Relaxed crystal structures

Fe7Ga (I4/mmm), relaxed in r2SCAN+rVV10:
{"group": "I4/mmm", "cell": {"a": 4.048, "c": 11.466}, "sites": [["Fe", "2a", 0, 0, 0], ["Fe", "4e", 0, 0, 0.2512], ["Fe", "8g", 0, 0.5, 0.1281], ["Ga", "2b", 0, 0, 0.5]]}

CrPt3 (Pm-3m), relaxed in r2SCAN+rVV10:
{"group": "Pm-3m", "cell": {"a": 3.88}, "sites": [["Cr", "1a", 0, 0, 0], ["Pt", "3c", 0, 0.5, 0.5]]}

Ta6Fe7 (R-3m), relaxed in r2SCAN+rVV10:
{"group": "R-3m", "cell": {"a": 4.874, "c": 26.778}, "sites": [["Ta", "6c", 0, 0, 0.1677], ["Ta", "6c", 0, 0, 0.3482], ["Ta", "6c", 0, 0, 0.4519], ["Fe", "3a", 0, 0, 0], ["Fe", "18h", 0.1673, 0.8327, 0.9254]]}

Fe3Ni2 (P4/mmm), relaxed in r2SCAN+rVV10:
{"group": "P4/mmm", "cell": {"a": 2.494, "c": 18.006}, "sites": [["Fe", "1a", 0, 0, 0], ["Fe", "1d", 0.5, 0.5, 0.5], ["Fe", "2g", 0, 0, 0.1966], ["Fe", "2g", 0, 0, 0.3924], ["Ni", "2h", 0.5, 0.5, 0.0981], ["Ni", "2h", 0.5, 0.5, 0.2947]]}

Fe7Ga (P4/mmm), relaxed in r2SCAN+rVV10:
{"group": "P4/mmm", "cell": {"a": 4.06, "c": 5.699}, "sites": [["Ga", "1a", 0, 0, 0], ["Fe", "1b", 0, 0, 0.5], ["Fe", "1c", 0.5, 0.5, 0], ["Fe", "1d", 0.5, 0.5, 0.5], ["Fe", "4i", 0, 0.5, 0.2565]]}
